Relaxed structures from a DFT study of the hcp Ru(0001) / 3 atomic planes of Ta-terminated WC-type TaN(0001) / hcp Ru(0001) junction

They can include metastable forms and reference structures, such as a clean host or a free molecule. Learned potentials proposed many of the starting structures, and made any amorphous part.

The stack (N13Ru158Ta26), relaxed in r2SCAN under constraints:
197
Lattice="10.7408 0 0 -5.3704 9.3018 0 0 0 38" pbc="T T F"
Ru -0.28 1.79 6.5
Ru 2.405 1.79 6.5
Ru 5.09 1.79 6.5
Ru 7.775 1.79 6.5
Ru -1.623 4.116 6.5
Ru 1.062 4.116 6.5
Ru 3.748 4.116 6.5
Ru 6.433 4.116 6.5
Ru -2.965 6.441 6.5
Ru -0.28 6.441 6.5
Ru 2.405 6.441 6.5
Ru 5.09 6.441 6.5
Ru -4.308 8.767 6.5
Ru -1.623 8.767 6.5
Ru 1.062 8.767 6.5
Ru 3.748 8.767 6.5
Ru 2.405 0.24 8.639
Ru 5.09 0.24 8.639
Ru 7.775 0.24 8.639
Ru 10.461 0.24 8.639
Ru 1.062 2.565 8.639
Ru 3.748 2.565 8.639
Ru 6.433 2.565 8.639
Ru 9.118 2.565 8.639
Ru -0.28 4.891 8.639
Ru 2.405 4.891 8.639
Ru 5.09 4.891 8.639
Ru 7.775 4.891 8.639
Ru -1.623 7.216 8.639
Ru 1.062 7.216 8.639
Ru 3.748 7.216 8.639
Ru 6.433 7.216 8.639
Ru -0.278 1.779 10.778
Ru 2.408 1.778 10.761
Ru 5.098 1.795 10.772
Ru 7.783 1.799 10.778
Ru -1.616 4.113 10.785
Ru 1.062 4.105 10.773
Ru 3.747 4.115 10.753
Ru 6.442 4.124 10.76
Ru -2.969 6.44 10.785
Ru -0.279 6.44 10.786
Ru 2.392 6.445 10.761
Ru 5.08 6.446 10.773
Ru -4.316 8.762 10.784
Ru -1.623 8.769 10.785
Ru 1.061 8.774 10.785
Ru 3.735 8.769 10.778
Ru 2.393 0.209 12.923
Ru 10.441 0.221 12.916
Ru 5.097 0.27 12.909
Ru 7.767 0.267 12.916
Ru 1.07 2.512 12.897
Ru 3.754 2.611 12.854
Ru 6.474 2.601 12.897
Ru 9.143 2.56 12.916
Ru -0.258 4.87 12.909
Ru 2.441 4.863 12.856
Ru 5.047 4.875 12.854
Ru 7.808 4.897 12.925
Ru -1.625 7.217 12.9
Ru 1.04 7.243 12.924
Ru 3.694 7.237 12.897
Ru 6.401 7.209 12.91
Ru 2.542 1.773 15.022
Ru 5.102 2.006 14.985
Ru 1.24 3.997 14.985
Ru 6.377 4.245 15.023
Ru 2.315 6.331 15.024
Ru 4.893 6.343 14.986
Ru -0.26 1.708 15.103
Ru 7.834 1.85 15.104
Ru -1.511 4.12 15.135
Ru -2.932 6.475 15.061
Ru -0.33 6.453 15.06
Ru -4.363 8.666 15.139
Ru -1.612 8.721 15.061
Ru 3.664 8.789 15.105
Ru 0.999 8.862 15.136
Ta 3.745 4.115 16.812
Ta 4.565 1.186 17.259
Ta 1.574 2.001 17.291
Ta 6.662 3.293 17.292
Ta 0.8 4.869 17.26
Ta -2.039 5.528 17.315
Ta 5.873 6.29 17.258
Ta 3.001 7.052 17.292
Ta 0.046 7.701 17.314
Ta -2.879 8.418 17.315
Ta 7.509 0.534 17.384
Ta -1.238 2.648 17.385
Ta 4.966 9.164 17.384
N 4.906 2.974 18.43
N 2.178 3.68 18.43
N 4.155 5.69 18.43
N 2.893 0.821 18.58
N 7.026 5.024 18.581
N 1.32 6.501 18.58
N -1.624 7.216 18.631
N 5.837 0.106 18.681
N -0.771 4.309 18.683
N -4.568 7.931 18.682
N -0.056 1.449 18.832
N 7.957 2.156 18.833
N 3.337 8.741 18.832
Ta 3.36 2.481 19.877
Ta 5.354 4.595 19.879
Ta 2.527 5.267 19.878
Ta -0.369 6.013 19.947
Ta -3.294 6.731 19.948
Ta -1.21 8.904 19.947
Ta 1.322 0.26 20.002
Ta 6.201 1.837 19.97
Ta 0.549 3.129 19.971
Ta 8.298 3.944 20.003
Ta 4.492 7.379 19.97
Ta 1.619 8.142 20.004
Ta 9.117 1.015 20.45
Ru 3.634 1.01 22.127
Ru 6.493 5.569 22.127
Ru 1.114 5.766 22.124
Ru 6.486 0.885 22.239
Ru 5.029 3.28 22.158
Ru -0.419 3.357 22.24
Ru 2.382 3.421 22.159
Ru 3.829 5.643 22.157
Ru -1.636 5.711 22.201
Ru -2.918 7.978 22.202
Ru -0.316 7.956 22.201
Ru 5.177 8.1 22.238
Ru 0.882 1.133 22.277
Ru 7.761 3.124 22.277
Ru 2.6 8.088 22.276
Ru 5.055 0.233 24.338
Ru 3.72 2.57 24.346
Ru -0.27 4.921 24.339
Ru 2.422 4.909 24.346
Ru 5.096 4.863 24.346
Ru 6.453 7.189 24.338
Ru 2.381 0.26 24.353
Ru 7.816 0.255 24.408
Ru 10.422 0.267 24.407
Ru 6.389 2.529 24.366
Ru 9.109 2.518 24.408
Ru 1.052 2.618 24.365
Ru 7.766 4.859 24.353
Ru -1.624 7.215 24.362
Ru 1.091 7.223 24.353
Ru 3.798 7.195 24.365
Ru 1.06 1.025 26.489
Ru 3.738 1.017 26.478
Ru 6.421 1.005 26.502
Ru 9.116 1.014 26.51
Ru 5.08 3.331 26.484
Ru 7.765 3.334 26.49
Ru -0.286 3.352 26.502
Ru 2.4 3.351 26.484
Ru -1.626 5.662 26.477
Ru 1.067 5.67 26.478
Ru 3.757 5.662 26.484
Ru 6.432 5.657 26.477
Ru -2.969 7.992 26.477
Ru -0.279 7.992 26.477
Ru 2.412 7.986 26.49
Ru 5.101 7.987 26.502
Ru 2.402 0.239 28.623
Ru 5.087 0.239 28.623
Ru 7.773 0.239 28.623
Ru 10.458 0.239 28.623
Ru 1.06 2.564 28.623
Ru 3.745 2.564 28.623
Ru 6.43 2.564 28.623
Ru 9.115 2.564 28.623
Ru -0.283 4.89 28.623
Ru 2.402 4.89 28.623
Ru 5.087 4.89 28.623
Ru 7.773 4.89 28.623
Ru -1.626 7.215 28.623
Ru 1.06 7.215 28.623
Ru 3.745 7.215 28.623
Ru 6.43 7.215 28.623
Ru 1.06 1.014 30.762
Ru 3.745 1.014 30.762
Ru 6.43 1.014 30.762
Ru 9.115 1.014 30.762
Ru -0.283 3.339 30.762
Ru 2.402 3.339 30.762
Ru 5.087 3.339 30.762
Ru 7.773 3.339 30.762
Ru -1.626 5.665 30.762
Ru 1.06 5.665 30.762
Ru 3.745 5.665 30.762
Ru 6.43 5.665 30.762
Ru -2.968 7.99 30.762
Ru -0.283 7.99 30.762
Ru 2.402 7.99 30.762
Ru 5.087 7.99 30.762

The stack (N13Ru160Ta26), relaxed in r2SCAN under constraints:
199
Lattice="10.7408 0 0 -5.3704 9.3018 0 0 0 38" pbc="T T F"
Ru 0.094 1.524 6.5
Ru 2.779 1.524 6.5
Ru 5.464 1.524 6.5
Ru 8.149 1.524 6.5
Ru -1.249 3.849 6.5
Ru 1.436 3.849 6.5
Ru 4.122 3.849 6.5
Ru 6.807 3.849 6.5
Ru -2.591 6.175 6.5
Ru 0.094 6.175 6.5
Ru 2.779 6.175 6.5
Ru 5.464 6.175 6.5
Ru -3.934 8.5 6.5
Ru -1.249 8.5 6.5
Ru 1.436 8.5 6.5
Ru 4.122 8.5 6.5
Ru -1.249 2.299 8.639
Ru 1.436 2.299 8.639
Ru 4.122 2.299 8.639
Ru 6.807 2.299 8.639
Ru -2.591 4.624 8.639
Ru 0.094 4.624 8.639
Ru 2.779 4.624 8.639
Ru 5.464 4.624 8.639
Ru -3.934 6.95 8.639
Ru -1.249 6.95 8.639
Ru 1.436 6.95 8.639
Ru 4.122 6.95 8.639
Ru -5.277 9.275 8.639
Ru -2.591 9.275 8.639
Ru 0.094 9.275 8.639
Ru 2.779 9.275 8.639
Ru 0.095 1.524 10.791
Ru 2.767 1.533 10.782
Ru 5.453 1.528 10.784
Ru 8.148 1.526 10.79
Ru -1.239 3.844 10.777
Ru 4.12 3.849 10.787
Ru 6.803 3.836 10.782
Ru 1.444 3.856 10.784
Ru -2.594 6.159 10.76
Ru 0.108 6.18 10.761
Ru 2.792 6.179 10.783
Ru 5.466 6.164 10.784
Ru -3.945 8.493 10.777
Ru -1.262 8.51 10.76
Ru 1.434 8.512 10.778
Ru 4.12 8.498 10.791
Ru -1.248 6.951 12.847
Ru -1.241 2.299 12.926
Ru 1.429 2.329 12.931
Ru 4.093 2.306 12.924
Ru 6.784 2.279 12.932
Ru -2.579 4.586 12.884
Ru 2.798 4.645 12.923
Ru 5.471 4.597 12.923
Ru 0.123 4.651 12.892
Ru -3.926 6.911 12.891
Ru 4.151 6.94 12.931
Ru 1.464 6.98 12.886
Ru -5.282 9.269 12.926
Ru -2.632 9.285 12.885
Ru 0.056 9.289 12.892
Ru 2.774 9.283 12.925
Ru -1.156 3.845 15.046
Ru -2.497 6.089 14.955
Ru 0.122 6.302 14.961
Ru -3.989 8.421 15.043
Ru -1.375 8.461 14.958
Ru 1.396 8.584 15.044
Ru 0.068 1.489 15.09
Ru 2.693 1.517 15.084
Ru 5.365 1.478 15.093
Ru 8.189 1.52 15.09
Ru 4.121 3.849 15.099
Ru 6.853 3.782 15.084
Ru 1.446 3.955 15.09
Ru 5.552 6.111 15.089
Ru 2.817 6.249 15.084
Ru 4.1 8.535 15.089
Ta 1.711 0.082 17.361
Ta 9.493 0.742 17.382
Ta 6.636 1.477 17.357
Ta 3.759 2.199 17.36
Ta 0.815 2.848 17.357
Ta 8.583 3.634 17.362
Ta 5.724 4.352 17.359
Ta 2.875 4.98 17.36
Ta -0.053 5.636 17.372
Ta -2.981 6.56 17.371
Ta 4.912 7.203 17.357
Ta 2.069 7.812 17.361
Ta -0.715 8.633 17.371
N 7.851 0.222 18.804
N 4.992 1.005 18.804
N 2.107 1.736 18.804
N -0.879 2.424 18.804
N 6.952 3.153 18.804
N 4.119 3.844 18.804
N 1.226 4.509 18.805
N -1.742 5.309 18.803
N 6.142 6.016 18.803
N 3.303 6.641 18.804
N 0.412 7.336 18.806
N -2.419 8.186 18.804
N 5.393 8.883 18.804
Ta 1.71 0.081 20.246
Ta 9.493 0.742 20.227
Ta 3.76 2.199 20.249
Ta 8.583 3.635 20.247
Ta 5.725 4.352 20.248
Ta 2.875 4.979 20.249
Ta -0.055 5.636 20.238
Ta -2.981 6.56 20.236
Ta 2.07 7.811 20.247
Ta -0.715 8.635 20.238
Ta 6.636 1.478 20.252
Ta 0.814 2.848 20.252
Ta 4.913 7.202 20.252
Ru 0.074 1.48 22.518
Ru 2.699 1.507 22.524
Ru 5.368 1.469 22.517
Ru 8.193 1.512 22.518
Ru 4.126 3.841 22.509
Ru 6.856 3.772 22.523
Ru 1.451 3.946 22.518
Ru 5.557 6.103 22.518
Ru 2.821 6.241 22.526
Ru 4.106 8.528 22.52
Ru -1.15 3.834 22.563
Ru -2.491 6.079 22.649
Ru -3.983 8.413 22.564
Ru 1.4 8.575 22.565
Ru 0.128 6.291 22.651
Ru -1.369 8.45 22.651
Ru -1.236 2.29 24.682
Ru 1.435 2.319 24.677
Ru 4.098 2.297 24.685
Ru 6.789 2.27 24.677
Ru -2.574 4.576 24.723
Ru 0.128 4.641 24.717
Ru 2.804 4.637 24.685
Ru 5.476 4.588 24.685
Ru -3.921 6.902 24.716
Ru 4.156 6.932 24.677
Ru 1.469 6.971 24.724
Ru -5.277 9.26 24.682
Ru -2.626 9.275 24.723
Ru 0.061 9.279 24.717
Ru 2.779 9.274 24.683
Ru -1.242 6.94 24.762
Ru 0.1 1.515 26.818
Ru 2.773 1.524 26.826
Ru 5.458 1.519 26.824
Ru 8.153 1.516 26.818
Ru -1.234 3.835 26.831
Ru 1.45 3.847 26.824
Ru 4.126 3.84 26.821
Ru 6.808 3.826 26.826
Ru -2.589 6.15 26.848
Ru 0.113 6.171 26.848
Ru 2.797 6.17 26.826
Ru 5.472 6.155 26.825
Ru -3.939 8.484 26.831
Ru -1.257 8.5 26.848
Ru 1.44 8.503 26.831
Ru 4.125 8.489 26.818
Ru -1.244 2.29 28.969
Ru 1.442 2.29 28.969
Ru 4.127 2.29 28.969
Ru 6.812 2.29 28.969
Ru -2.586 4.615 28.969
Ru 0.099 4.615 28.969
Ru 2.784 4.615 28.969
Ru 5.469 4.615 28.969
Ru -3.929 6.941 28.969
Ru -1.244 6.941 28.969
Ru 1.442 6.941 28.969
Ru 4.127 6.941 28.969
Ru -5.271 9.266 28.969
Ru -2.586 9.266 28.969
Ru 0.099 9.266 28.969
Ru 2.784 9.266 28.969
Ru 0.099 1.514 31.109
Ru 2.784 1.514 31.109
Ru 5.469 1.514 31.109
Ru 8.155 1.514 31.109
Ru -1.244 3.84 31.109
Ru 1.442 3.84 31.109
Ru 4.127 3.84 31.109
Ru 6.812 3.84 31.109
Ru -2.586 6.165 31.109
Ru 0.099 6.165 31.109
Ru 2.784 6.165 31.109
Ru 5.469 6.165 31.109
Ru -3.929 8.491 31.109
Ru -1.244 8.491 31.109
Ru 1.442 8.491 31.109
Ru 4.127 8.491 31.109

One of the parted halves (N13Ru80Ta26), relaxed in r2SCAN with the first 32 atoms held:
119
Lattice="10.7408 0 0 -5.3704 9.3018 0 0 0 38" pbc="T T F"
Ru 0 1.55 6.5
Ru 2.685 1.55 6.5
Ru 5.37 1.55 6.5
Ru 8.056 1.55 6.5
Ru -1.343 3.876 6.5
Ru 1.343 3.876 6.5
Ru 4.028 3.876 6.5
Ru 6.713 3.876 6.5
Ru -2.685 6.201 6.5
Ru 0 6.201 6.5
Ru 2.685 6.201 6.5
Ru 5.37 6.201 6.5
Ru -4.028 8.527 6.5
Ru -1.343 8.527 6.5
Ru 1.343 8.527 6.5
Ru 4.028 8.527 6.5
Ru 0 0 8.639
Ru 2.685 0 8.639
Ru 5.37 0 8.639
Ru 8.056 0 8.639
Ru -1.343 2.325 8.639
Ru 1.343 2.325 8.639
Ru 4.028 2.325 8.639
Ru 6.713 2.325 8.639
Ru -2.685 4.651 8.639
Ru 0 4.651 8.639
Ru 2.685 4.651 8.639
Ru 5.37 4.651 8.639
Ru -4.028 6.976 8.639
Ru -1.343 6.976 8.639
Ru 1.343 6.976 8.639
Ru 4.028 6.976 8.639
Ru 2.686 1.54 10.78
Ru 5.369 1.534 10.757
Ru 0.014 1.555 10.778
Ru 8.071 1.557 10.758
Ru -1.343 3.889 10.777
Ru 1.342 3.874 10.788
Ru 4.015 3.869 10.775
Ru 6.7 3.885 10.758
Ru -2.694 6.205 10.78
Ru -0.001 6.201 10.787
Ru 2.686 6.201 10.787
Ru 5.359 6.21 10.776
Ru -4.028 8.526 10.782
Ru -1.345 8.512 10.777
Ru 1.355 8.519 10.775
Ru 4.037 8.532 10.78
Ru 6.714 2.326 12.838
Ru 0.024 0.016 12.912
Ru 8.09 0.026 12.886
Ru 1.368 2.314 12.937
Ru 4.033 2.283 12.886
Ru -1.309 2.359 12.882
Ru 2.677 4.638 12.928
Ru -0.005 4.664 12.929
Ru 5.324 4.664 12.88
Ru 8.017 4.667 12.889
Ru -1.362 6.96 12.938
Ru 1.359 6.974 12.929
Ru 4.026 7.002 12.936
Ru 6.688 6.986 12.913
Ru -2.681 9.273 12.911
Ru 0.015 9.254 12.878
Ru 5.473 1.454 14.939
Ru 8.086 1.691 14.949
Ru 6.574 3.832 14.95
Ru 2.781 1.477 15.093
Ru 0.039 1.607 15.114
Ru 3.975 3.794 15.053
Ru 1.313 3.914 15.122
Ru -1.379 3.956 15.056
Ru -2.789 6.152 15.097
Ru 0.054 6.203 15.12
Ru 2.665 6.154 15.119
Ru 5.3 6.204 15.115
Ru -4.023 8.523 15.12
Ru -1.304 8.463 15.112
Ru 1.44 8.522 15.055
Ru 4.045 8.642 15.091
Ta 7.944 0.972 17.308
Ta 4.962 1.938 17.306
Ta 2.155 2.569 17.314
Ta -0.695 3.176 17.328
Ta 7.285 4.034 17.307
Ta 4.329 4.761 17.325
Ta -1.51 6.152 17.311
Ta 3.429 7.53 17.309
Ta 0.44 8.313 17.328
Ta 0.129 0.352 17.367
Ta 1.358 5.417 17.405
Ta 6.359 6.886 17.37
Ta -2.417 9.014 17.369
N 6.275 0.683 18.633
N 8.371 2.736 18.635
N 5.543 3.526 18.636
N 3.405 1.37 18.701
N 0.542 2.036 18.712
N 2.639 4.226 18.652
N -0.313 4.906 18.652
N -3.168 5.668 18.702
N 4.694 6.399 18.713
N 1.753 7.119 18.652
N -1.161 7.813 18.712
N 3.843 9.208 18.703
N -4.012 8.516 18.767
Ta 4.672 0.187 20.01
Ta 1.782 0.891 20.05
Ta 9.604 1.596 20.01
Ta 6.731 2.315 19.979
Ta 3.855 3.054 19.989
Ta 0.949 3.748 19.98
Ta -1.932 4.439 19.989
Ta 5.916 5.164 20.012
Ta 3.011 5.892 19.983
Ta 0.121 6.607 19.982
Ta 2.159 8.755 19.987
Ta -2.769 7.313 20.054
Ta 5.068 8.042 20.054

One of the parted halves (Ru80), relaxed in r2SCAN with the first 32 atoms held:
80
Lattice="10.7408 0 0 -5.3704 9.3018 0 0 0 38" pbc="T T F"
Ru -0.338 1.837 28.754
Ru 2.347 1.837 28.754
Ru 5.032 1.837 28.754
Ru 7.717 1.837 28.754
Ru -1.681 4.162 28.754
Ru 1.004 4.162 28.754
Ru 3.69 4.162 28.754
Ru 6.375 4.162 28.754
Ru -3.023 6.488 28.754
Ru -0.338 6.488 28.754
Ru 2.347 6.488 28.754
Ru 5.032 6.488 28.754
Ru -4.366 8.813 28.754
Ru -1.681 8.813 28.754
Ru 1.004 8.813 28.754
Ru 3.69 8.813 28.754
Ru 2.347 0.287 30.893
Ru 5.032 0.287 30.893
Ru 7.717 0.287 30.893
Ru 10.403 0.287 30.893
Ru 1.004 2.612 30.893
Ru 3.69 2.612 30.893
Ru 6.375 2.612 30.893
Ru 9.06 2.612 30.893
Ru -0.338 4.937 30.893
Ru 2.347 4.937 30.893
Ru 5.032 4.937 30.893
Ru 7.718 4.937 30.893
Ru -1.681 7.263 30.893
Ru 1.004 7.263 30.893
Ru 3.69 7.263 30.893
Ru 6.375 7.263 30.893
Ru 2.346 0.288 22.396
Ru 5.032 0.288 22.395
Ru 7.718 0.287 22.395
Ru 10.402 0.288 22.396
Ru 1.005 2.613 22.395
Ru 3.689 2.612 22.395
Ru 6.374 2.613 22.395
Ru 9.061 2.613 22.395
Ru -0.338 4.94 22.395
Ru 2.347 4.939 22.396
Ru 5.033 4.938 22.396
Ru 7.716 4.938 22.396
Ru -1.681 7.263 22.396
Ru 1.004 7.264 22.396
Ru 3.689 7.264 22.396
Ru 6.375 7.264 22.395
Ru -0.338 1.837 24.459
Ru 2.347 1.837 24.459
Ru 5.032 1.837 24.459
Ru 7.717 1.837 24.459
Ru -1.681 4.162 24.459
Ru 1.004 4.163 24.459
Ru 3.689 4.162 24.459
Ru 6.374 4.162 24.459
Ru -3.024 6.488 24.459
Ru -0.339 6.488 24.46
Ru 2.347 6.488 24.459
Ru 5.032 6.488 24.459
Ru -4.366 8.813 24.459
Ru -1.681 8.813 24.459
Ru 1.004 8.813 24.459
Ru 3.689 8.813 24.459
Ru 2.347 0.288 26.615
Ru 5.033 0.288 26.615
Ru 7.718 0.288 26.614
Ru 10.403 0.288 26.615
Ru 1.005 2.613 26.614
Ru 3.69 2.613 26.615
Ru 6.375 2.613 26.615
Ru 9.06 2.613 26.614
Ru -0.338 4.939 26.615
Ru 2.347 4.939 26.614
Ru 5.032 4.939 26.615
Ru 7.718 4.938 26.614
Ru -1.681 7.264 26.615
Ru 1.005 7.264 26.615
Ru 3.69 7.264 26.615
Ru 6.375 7.264 26.615
